Relaxed structures: I4/mcm Hf2Si(001) on Fm-3m Cu(111)

2 cells of Hf2Si(001) on 15 of Cu(111), with [1-10] along [3-41]; the film is strained by +0.3% and −3.5% in the plane and +1.1% along its normal. The learned potential PET-MAD placed the film on the substrate, for up to three pairs of terminations. DFT then relaxed up to 6 Å on each side of the interface, with the rest of the substrate held and the rest of the film rigid, and the same atoms of each slab alone.

The interface (90 Cu, 40 Hf and 20 Si atoms), relaxed in r2SCAN+rVV10:
150
Lattice="-2.5239 8.7432 0 -8.8338 -2.1858 0 0 0 38.4" pbc="T T F"
Cu -7.571 -1.462 7.167
Cu -8.833 0.724 7.167
Cu -6.309 0.724 7.167
Cu -3.785 0.724 7.167
Cu -1.261 0.724 7.167
Cu -10.095 2.909 7.167
Cu -7.571 2.909 7.167
Cu -5.047 2.909 7.167
Cu -2.523 2.909 7.167
Cu -8.833 5.095 7.167
Cu -6.309 5.095 7.167
Cu -3.785 5.095 7.167
Cu -7.571 7.281 7.167
Cu -5.047 7.281 7.167
Cu -2.523 7.281 7.167
Cu -8.834 -0.734 9.194
Cu -6.31 -0.734 9.194
Cu -3.786 -0.734 9.194
Cu -7.572 1.452 9.194
Cu -5.048 1.452 9.194
Cu -2.524 1.452 9.194
Cu -8.834 3.638 9.194
Cu -6.31 3.638 9.194
Cu -3.786 3.638 9.194
Cu -1.262 3.638 9.194
Cu -10.096 5.823 9.194
Cu -7.572 5.824 9.194
Cu -5.048 5.824 9.194
Cu -2.524 5.824 9.194
Cu -3.786 8.009 9.194
Cu -8.829 -2.184 11.227
Cu -7.567 0.002 11.227
Cu -5.043 0.002 11.227
Cu -2.519 0.002 11.227
Cu -8.829 2.188 11.227
Cu -6.305 2.188 11.227
Cu -3.781 2.188 11.227
Cu -1.257 2.188 11.227
Cu -10.091 4.374 11.227
Cu -7.567 4.374 11.227
Cu -5.043 4.374 11.227
Cu -2.519 4.374 11.227
Cu -8.829 6.559 11.227
Cu -6.305 6.559 11.227
Cu -3.781 6.559 11.227
Cu -3.787 0.745 13.232
Cu -1.247 0.734 13.249
Cu -7.588 7.293 13.24
Cu -5.036 7.287 13.243
Cu -7.573 -1.467 13.288
Cu -8.827 0.729 13.298
Cu -6.322 0.734 13.263
Cu -10.073 2.912 13.3
Cu -7.551 2.919 13.308
Cu -5.042 2.933 13.287
Cu -2.508 2.934 13.276
Cu -8.834 5.087 13.265
Cu -6.298 5.092 13.266
Cu -3.756 5.102 13.263
Cu -2.508 7.278 13.283
Cu -3.806 -0.705 15.209
Cu -2.518 1.461 15.24
Cu -7.581 5.836 15.238
Cu -8.846 -0.744 15.345
Cu -6.334 -0.701 15.316
Cu -5.079 1.459 15.265
Cu -3.781 3.683 15.33
Cu -10.071 5.812 15.347
Cu -5.001 5.811 15.257
Cu -3.773 8.029 15.274
Cu -7.566 1.468 15.354
Cu -1.248 3.637 15.381
Cu -8.818 3.65 15.362
Cu -6.289 3.675 15.419
Cu -2.499 5.816 15.362
Cu -6.257 6.564 17.123
Cu -3.818 2.156 17.182
Cu -2.582 -0.022 17.266
Cu -3.826 6.615 17.323
Cu -8.75 6.662 17.346
Cu -7.672 -0.012 17.425
Cu -5.007 -0.01 17.368
Cu -1.352 2.07 17.406
Cu -8.754 2.219 17.424
Cu -6.257 2.156 17.44
Cu -7.595 4.516 17.402
Cu -11.293 6.489 17.425
Cu -10.105 4.303 17.494
Cu -2.536 4.301 17.497
Cu -5.069 4.417 17.748
Hf -6.602 6.571 19.648
Hf -1.478 0.005 19.682
Hf -6.322 0.462 19.706
Hf -9.727 1.143 19.708
Hf -3.754 2.622 19.682
Hf -7.201 3.279 19.7
Hf -9.479 5.886 19.71
Hf -3.131 5.888 19.7
Si -5.173 4.598 20.931
Si -8.329 -0.857 20.985
Si -3.904 0.219 20.956
Si -9.59 3.512 21.02
Hf -5.905 -1.137 22.245
Hf -1.917 1.593 22.243
Hf -5.352 2.192 22.24
Hf -7.588 4.881 22.247
Hf -4.991 7.003 22.228
Hf -8.132 1.546 22.261
Hf -2.757 4.322 22.257
Hf -2.211 7.659 22.262
Si -8.328 -0.863 23.572
Si -3.909 0.227 23.567
Si -9.589 3.508 23.571
Si -5.173 4.601 23.572
Hf -1.488 -0.046 24.872
Hf -6.334 0.506 24.872
Hf -9.777 1.098 24.872
Hf -3.72 2.638 24.874
Hf -7.167 3.233 24.872
Hf -9.399 5.917 24.874
Hf -3.179 5.971 24.872
Hf -6.623 6.562 24.872
Si -8.327 -0.864 26.175
Si -3.91 0.228 26.177
Si -9.589 3.507 26.177
Si -5.172 4.601 26.175
Hf -5.905 -1.143 27.502
Hf -8.138 1.547 27.502
Hf -1.918 1.6 27.499
Hf -5.364 2.19 27.5
Hf -2.751 4.322 27.502
Hf -7.596 4.878 27.499
Hf -4.983 7.012 27.502
Hf -2.209 7.654 27.5
Si -8.329 -0.865 28.799
Si -3.911 0.229 28.796
Si -9.59 3.508 28.796
Si -5.175 4.6 28.799
Hf -1.521 0.044 30.121
Hf -6.305 0.414 30.12
Hf -9.687 1.117 30.121
Hf -3.813 2.622 30.117
Hf -7.2 3.323 30.121
Hf -9.492 5.9 30.117
Hf -3.15 5.879 30.12
Hf -6.532 6.582 30.121
Si -8.329 -0.864 31.28
Si -3.911 0.23 31.285
Si -9.589 3.509 31.285
Si -5.174 4.601 31.28

The strained slab of I4/mcm Hf2Si(001) alone (40 Hf and 20 Si atoms), relaxed in r2SCAN+rVV10:
60
Lattice="-2.5239 8.7432 0 -8.8338 -2.1858 0 0 0 25.6" pbc="T T F"
Hf -1.497 0.003 7.011
Hf -6.336 0.478 7.01
Hf -9.749 1.125 7.011
Hf -3.762 2.636 7.011
Hf -7.176 3.282 7.011
Hf -9.442 5.915 7.011
Hf -3.181 5.943 7.01
Hf -6.594 6.589 7.011
Si -8.333 -0.852 8.232
Si -3.917 0.241 8.232
Si -9.596 3.519 8.233
Si -5.178 4.613 8.232
Hf -5.91 -1.122 9.544
Hf -8.15 1.555 9.544
Hf -1.924 1.604 9.544
Hf -5.362 2.205 9.544
Hf -2.755 4.343 9.544
Hf -7.602 4.883 9.544
Hf -11.041 5.484 9.544
Hf -4.995 7.02 9.544
Si -8.333 -0.852 10.873
Si -3.917 0.241 10.872
Si -9.596 3.52 10.872
Si -5.178 4.612 10.873
Hf -1.495 -0.034 12.17
Hf -6.341 0.518 12.17
Hf -3.727 2.65 12.171
Hf -7.173 3.245 12.17
Hf -0.95 3.296 12.17
Hf -9.406 5.929 12.171
Hf -3.186 5.983 12.17
Hf -6.629 6.574 12.17
Si -8.334 -0.852 13.473
Si -3.917 0.24 13.475
Si -9.596 3.519 13.475
Si -5.179 4.613 13.473
Hf -5.912 -1.131 14.8
Hf -8.145 1.559 14.8
Hf -1.924 1.612 14.797
Hf -5.371 2.202 14.798
Hf -2.757 4.334 14.8
Hf -7.603 4.89 14.797
Hf -4.99 7.024 14.8
Hf -2.216 7.666 14.798
Si -8.336 -0.853 16.096
Si -3.918 0.241 16.094
Si -9.597 3.52 16.094
Si -5.181 4.612 16.096
Hf -1.528 0.056 17.419
Hf -6.312 0.426 17.418
Hf -9.694 1.129 17.419
Hf -3.819 2.634 17.415
Hf -7.207 3.335 17.419
Hf -9.498 5.912 17.415
Hf -3.157 5.891 17.418
Hf -6.539 6.594 17.419
Si -8.336 -0.852 18.578
Si -3.917 0.242 18.583
Si -9.596 3.521 18.583
Si -5.181 4.613 18.578

The interface (90 Cu, 40 Hf and 20 Si atoms), relaxed in r2SCAN+rVV10:
150
Lattice="-2.5239 8.7432 0 -8.8338 -2.1858 0 0 0 38.4" pbc="T T F"
Cu -7.571 -1.462 7.043
Cu -8.833 0.724 7.043
Cu -6.309 0.724 7.043
Cu -3.785 0.724 7.043
Cu -1.261 0.724 7.043
Cu -10.095 2.909 7.043
Cu -7.571 2.909 7.043
Cu -5.047 2.909 7.043
Cu -2.523 2.909 7.043
Cu -8.833 5.095 7.043
Cu -6.309 5.095 7.043
Cu -3.785 5.095 7.043
Cu -7.571 7.281 7.043
Cu -5.047 7.281 7.043
Cu -2.523 7.281 7.043
Cu -8.834 -0.734 9.07
Cu -6.31 -0.734 9.07
Cu -3.786 -0.734 9.07
Cu -7.572 1.452 9.07
Cu -5.048 1.452 9.07
Cu -2.524 1.452 9.07
Cu -8.834 3.638 9.07
Cu -6.31 3.638 9.07
Cu -3.786 3.638 9.07
Cu -1.262 3.638 9.07
Cu -10.096 5.823 9.07
Cu -7.572 5.824 9.07
Cu -5.048 5.824 9.07
Cu -2.524 5.824 9.07
Cu -3.786 8.009 9.07
Cu -8.829 -2.184 11.103
Cu -7.567 0.002 11.103
Cu -5.043 0.002 11.103
Cu -2.519 0.002 11.103
Cu -8.829 2.188 11.103
Cu -6.305 2.188 11.103
Cu -3.781 2.188 11.103
Cu -1.257 2.188 11.103
Cu -10.091 4.374 11.103
Cu -7.567 4.374 11.103
Cu -5.043 4.374 11.103
Cu -2.519 4.374 11.103
Cu -8.829 6.559 11.103
Cu -6.305 6.559 11.103
Cu -3.781 6.559 11.103
Cu -7.569 -1.442 13.123
Cu -8.858 0.739 13.138
Cu -6.287 0.739 13.116
Cu -1.266 0.721 13.138
Cu -7.547 2.92 13.116
Cu -8.821 5.099 13.13
Cu -6.291 5.106 13.15
Cu -2.526 7.277 13.129
Cu -3.769 0.714 13.185
Cu -10.098 2.906 13.161
Cu -5.02 2.916 13.162
Cu -2.519 2.911 13.197
Cu -3.784 5.091 13.181
Cu -7.545 7.29 13.152
Cu -5.049 7.277 13.192
Cu -8.865 -0.708 15.148
Cu -6.291 -0.695 15.118
Cu -7.592 1.445 15.09
Cu -8.781 3.612 15.137
Cu -10.097 5.852 15.115
Cu -2.482 1.434 15.235
Cu -5.027 1.455 15.215
Cu -6.28 3.678 15.172
Cu -7.551 5.835 15.174
Cu -2.526 5.834 15.205
Cu -3.778 8.024 15.191
Cu -3.773 -0.754 15.333
Cu -3.774 3.658 15.28
Cu -1.289 3.655 15.313
Cu -5.07 5.801 15.272
Cu -7.602 0.007 17.099
Cu -6.511 2.255 17.064
Cu -9.915 4.381 17.067
Cu -8.818 6.619 17.086
Cu -8.802 -2.043 17.21
Cu -3.635 2.164 17.213
Cu -3.891 6.614 17.191
Cu -5.131 -0.044 17.329
Cu -8.827 2.185 17.307
Cu -7.57 4.457 17.26
Cu -2.503 0.011 17.403
Cu -5.033 4.273 17.518
Cu -2.531 4.543 17.479
Cu -1.23 2.311 17.586
Cu -6.347 6.512 17.682
Si -5.242 1.793 18.763
Si -2.309 7.222 18.755
Hf -7.43 0.501 19.684
Hf -9.633 3.022 19.734
Hf -6.767 3.803 19.743
Hf -8.958 6.353 19.69
Hf -3.908 -0.269 19.813
Hf -1.1 0.552 19.797
Hf -3.23 3.122 19.8
Hf -4.315 5.868 19.797
Si -5.347 1.788 21.094
Si -0.908 2.882 21.134
Si -6.641 6.136 21.125
Si -2.208 7.23 21.086
Hf -8.314 -1.286 22.353
Hf -5.544 -0.625 22.356
Hf -2.925 1.503 22.376
Hf -7.757 2.054 22.359
Hf -5.172 4.181 22.375
Hf -8.63 4.781 22.353
Hf -2.383 4.837 22.371
Hf -4.624 7.511 22.369
Si -5.352 1.774 23.7
Si -0.926 2.873 23.673
Si -6.626 6.146 23.672
Si -2.198 7.243 23.699
Hf -3.901 -0.186 24.977
Hf -7.348 0.409 24.976
Hf -1.125 0.46 24.975
Hf -9.58 3.093 24.977
Hf -3.36 3.147 24.975
Hf -6.804 3.738 24.975
Hf -4.193 5.873 24.976
Hf -9.039 6.426 24.975
Si -5.352 1.776 26.266
Si -0.936 2.869 26.298
Si -6.615 6.147 26.298
Si -2.197 7.241 26.266
Hf -8.319 -1.278 27.609
Hf -5.543 -0.633 27.61
Hf -2.931 1.501 27.607
Hf -7.777 2.051 27.605
Hf -5.164 4.186 27.609
Hf -8.61 4.78 27.607
Hf -2.388 4.831 27.61
Hf -4.622 7.515 27.605
Si -5.356 1.776 28.887
Si -0.937 2.869 28.89
Si -6.615 6.148 28.89
Si -2.201 7.24 28.887
Hf -3.97 -0.199 30.149
Hf -1.06 0.477 30.148
Hf -9.649 3.08 30.149
Hf -6.739 3.756 30.148
Hf -7.383 0.493 30.16
Hf -3.33 3.057 30.159
Hf -4.228 5.958 30.16
Hf -9.008 6.335 30.159
Si -5.357 1.78 31.373
Si -2.202 7.245 31.373

The strained slab of I4/mcm Hf2Si(001) alone (40 Hf and 20 Si atoms), relaxed in r2SCAN+rVV10:
60
Lattice="-2.5239 8.7432 0 -8.8338 -2.1858 0 0 0 25.92" pbc="T T F"
Si -5.362 1.785 6.581
Si -2.207 7.249 6.582
Hf -3.948 -0.207 7.799
Hf -7.394 0.466 7.802
Hf -1.095 0.499 7.798
Hf -9.628 3.071 7.799
Hf -3.329 3.103 7.802
Hf -6.775 3.777 7.798
Hf -4.238 5.929 7.802
Hf -9.009 6.384 7.802
Si -5.362 1.785 9.034
Si -0.945 2.878 9.038
Si -6.624 6.156 9.036
Si -2.207 7.249 9.034
Hf -8.334 -1.275 10.327
Hf -5.544 -0.62 10.326
Hf -2.94 1.518 10.33
Hf -7.783 2.051 10.33
Hf -5.179 4.19 10.326
Hf -8.619 4.797 10.33
Hf -2.389 4.845 10.327
Hf -4.628 7.516 10.329
Si -5.361 1.785 11.672
Si -0.945 2.878 11.657
Si -6.624 6.156 11.657
Si -2.206 7.249 11.672
Hf -3.91 -0.178 12.96
Hf -7.356 0.417 12.959
Hf -1.133 0.468 12.958
Hf -9.589 3.101 12.96
Hf -3.369 3.155 12.958
Hf -6.812 3.747 12.958
Hf -4.201 5.882 12.959
Hf -9.047 6.434 12.958
Si -5.36 1.784 14.249
Si -2.205 7.249 14.249
Si -0.944 2.877 14.281
Si -6.623 6.156 14.281
Hf -8.328 -1.27 15.592
Hf -5.551 -0.625 15.593
Hf -2.939 1.509 15.59
Hf -7.785 2.059 15.588
Hf -5.173 4.195 15.592
Hf -8.618 4.788 15.59
Hf -2.396 4.84 15.593
Hf -4.63 7.523 15.588
Si -5.364 1.784 16.87
Si -0.945 2.878 16.873
Si -6.624 6.156 16.873
Si -2.209 7.248 16.87
Hf -3.978 -0.191 18.132
Hf -7.391 0.502 18.143
Hf -1.068 0.485 18.131
Hf -9.657 3.088 18.132
Hf -3.338 3.065 18.142
Hf -6.747 3.764 18.131
Hf -4.237 5.966 18.143
Hf -9.017 6.344 18.142
Si -5.365 1.789 19.356
Si -2.21 7.253 19.356

The interface (90 Cu, 40 Hf and 20 Si atoms), relaxed in r2SCAN+rVV10:
150
Lattice="-2.5239 8.7432 0 -8.8338 -2.1858 0 0 0 38.4" pbc="T T F"
Cu -7.571 -1.462 7.543
Cu -8.833 0.724 7.543
Cu -6.309 0.724 7.543
Cu -3.785 0.724 7.543
Cu -1.261 0.724 7.543
Cu -10.095 2.909 7.543
Cu -7.571 2.909 7.543
Cu -5.047 2.909 7.543
Cu -2.523 2.909 7.543
Cu -8.833 5.095 7.543
Cu -6.309 5.095 7.543
Cu -3.785 5.095 7.543
Cu -7.571 7.281 7.543
Cu -5.047 7.281 7.543
Cu -2.523 7.281 7.543
Cu -8.834 -0.734 9.571
Cu -6.31 -0.734 9.571
Cu -3.786 -0.734 9.571
Cu -7.572 1.452 9.571
Cu -5.048 1.452 9.571
Cu -2.524 1.452 9.571
Cu -8.834 3.638 9.571
Cu -6.31 3.638 9.571
Cu -3.786 3.638 9.571
Cu -1.262 3.638 9.571
Cu -10.096 5.823 9.571
Cu -7.572 5.824 9.571
Cu -5.048 5.824 9.571
Cu -2.524 5.824 9.571
Cu -3.786 8.009 9.571
Cu -8.829 -2.184 11.603
Cu -7.567 0.002 11.603
Cu -5.043 0.002 11.603
Cu -2.519 0.002 11.603
Cu -8.829 2.188 11.603
Cu -6.305 2.188 11.603
Cu -3.781 2.188 11.603
Cu -1.257 2.188 11.603
Cu -10.091 4.374 11.603
Cu -7.567 4.374 11.603
Cu -5.043 4.374 11.603
Cu -2.519 4.374 11.603
Cu -8.829 6.559 11.603
Cu -6.305 6.559 11.603
Cu -3.781 6.559 11.603
Cu -1.236 0.74 13.617
Cu -5.025 2.902 13.626
Cu -2.506 2.923 13.629
Cu -6.32 5.095 13.626
Cu -3.771 5.114 13.645
Cu -7.525 -1.48 13.659
Cu -8.818 0.743 13.654
Cu -6.301 0.719 13.669
Cu -3.77 0.711 13.654
Cu -10.094 2.932 13.656
Cu -7.58 2.905 13.652
Cu -8.83 5.098 13.71
Cu -7.535 7.274 13.673
Cu -5.029 7.298 13.656
Cu -2.497 7.306 13.693
Cu -8.76 -0.753 15.61
Cu -2.509 1.479 15.637
Cu -6.27 3.614 15.608
Cu -5.106 5.802 15.623
Cu -6.241 -0.76 15.718
Cu -5.004 1.443 15.696
Cu -8.86 3.612 15.742
Cu -3.759 3.676 15.659
Cu -1.257 3.689 15.692
Cu -2.523 5.869 15.748
Cu -3.763 8.102 15.683
Cu -3.751 -0.756 15.786
Cu -7.558 1.46 15.762
Cu -7.582 5.838 15.776
Cu -10.101 5.818 15.913
Cu -1.101 2.167 17.524
Cu -4.062 6.676 17.524
Cu -7.473 4.211 17.582
Cu -7.56 -0.169 17.659
Cu -6.161 2.265 17.727
Cu -3.716 2.298 17.696
Cu -5.01 4.406 17.735
Cu -4.992 0.044 17.823
Cu -2.58 0.125 17.783
Cu -2.52 4.418 17.818
Cu -8.73 2.005 18.023
Cu -8.919 6.571 17.984
Cu -6.37 6.612 18.033
Cu -9.868 4.205 18.09
Cu -2.606 8.603 18.219
Si -6.514 0.832 19.405
Si -2.158 1.85 19.406
Si -3.011 6.273 19.376
Si -7.707 5.314 19.456
Hf -5.23 5.047 20.436
Hf -4.999 -1.064 20.534
Hf -8.504 -0.478 20.461
Hf -4.504 2.201 20.485
Hf -7.807 2.89 20.497
Hf -1.747 4.281 20.527
Hf -4.627 8.179 20.471
Hf -10.059 5.548 20.635
Si -6.465 0.854 21.831
Si -2.033 1.891 21.82
Si -3.206 6.288 21.823
Si -7.643 5.258 21.857
Hf -6.603 -1.541 23.121
Hf -0.549 -0.032 23.103
Hf -4.013 0.576 23.089
Hf -8.863 1.113 23.09
Hf -6.218 3.268 23.08
Hf -9.635 3.855 23.109
Hf -3.435 3.897 23.074
Hf -5.649 6.589 23.086
Si -6.422 0.863 24.418
Si -2.003 1.934 24.414
Si -7.658 5.23 24.421
Si -3.248 6.301 24.415
Hf -4.958 -1.114 25.71
Hf -8.405 -0.519 25.709
Hf -2.182 -0.468 25.708
Hf -4.417 2.219 25.708
Hf -7.86 2.811 25.708
Hf -1.803 4.351 25.71
Hf -5.25 4.946 25.709
Hf -10.096 5.498 25.708
Si -6.408 0.849 27.017
Si -1.993 1.94 27.019
Si -7.671 5.219 27.019
Si -3.253 6.313 27.017
Hf -6.593 -1.557 28.337
Hf -0.549 -0.023 28.337
Hf -3.989 0.58 28.336
Hf -8.833 1.118 28.336
Hf -6.228 3.256 28.337
Hf -9.667 3.858 28.336
Hf -3.438 3.907 28.337
Hf -5.678 6.582 28.336
Si -6.412 0.848 29.601
Si -1.994 1.94 29.596
Si -7.672 5.219 29.596
Si -3.257 6.312 29.601
Hf -5.013 -1.139 30.856
Hf -8.415 -0.458 30.858
Hf -2.128 -0.442 30.859
Hf -4.408 2.155 30.858
Hf -7.807 2.837 30.859
Hf -1.858 4.325 30.856
Hf -5.26 5.006 30.858
Hf -10.087 5.434 30.858

The strained slab of I4/mcm Hf2Si(001) alone (40 Hf and 20 Si atoms), relaxed in r2SCAN+rVV10:
60
Lattice="-2.5239 8.7432 0 -8.8338 -2.1858 0 0 0 25.6" pbc="T T F"
Si -6.403 0.861 7.076
Si -1.986 1.954 7.076
Si -7.665 5.232 7.076
Si -3.248 6.325 7.076
Hf -5.012 -1.11 8.243
Hf -8.418 -0.451 8.243
Hf -2.115 -0.448 8.243
Hf -4.387 2.172 8.243
Hf -7.793 2.831 8.243
Hf -1.857 4.355 8.243
Hf -5.264 5.013 8.243
Hf -10.066 5.451 8.243
Si -6.403 0.861 9.527
Si -1.986 1.953 9.527
Si -7.665 5.232 9.527
Si -3.248 6.325 9.527
Hf -6.591 -1.548 10.817
Hf -0.536 -0.01 10.817
Hf -3.978 0.586 10.817
Hf -8.828 1.135 10.817
Hf -6.215 3.269 10.817
Hf -9.657 3.865 10.817
Hf -3.436 3.917 10.817
Hf -5.673 6.599 10.817
Si -6.403 0.86 12.155
Si -1.986 1.954 12.153
Si -7.665 5.232 12.153
Si -3.248 6.325 12.155
Hf -4.951 -1.102 13.427
Hf -8.398 -0.507 13.426
Hf -2.175 -0.456 13.425
Hf -4.41 2.231 13.425
Hf -7.854 2.822 13.425
Hf -1.796 4.363 13.427
Hf -5.243 4.957 13.426
Hf -10.089 5.51 13.425
Si -6.402 0.86 14.734
Si -1.986 1.952 14.736
Si -7.664 5.231 14.736
Si -3.247 6.325 14.734
Hf -6.586 -1.546 16.054
Hf -0.542 -0.011 16.055
Hf -3.982 0.591 16.053
Hf -8.826 1.129 16.053
Hf -6.221 3.267 16.055
Hf -9.661 3.87 16.053
Hf -3.431 3.919 16.054
Hf -5.671 6.594 16.053
Si -6.405 0.859 17.318
Si -1.987 1.952 17.313
Si -7.666 5.23 17.313
Si -3.25 6.324 17.318
Hf -5.006 -1.128 18.573
Hf -8.408 -0.446 18.575
Hf -2.121 -0.43 18.576
Hf -4.402 2.167 18.575
Hf -7.8 2.849 18.576
Hf -1.851 4.337 18.573
Hf -5.253 5.018 18.575
Hf -10.08 5.445 18.575
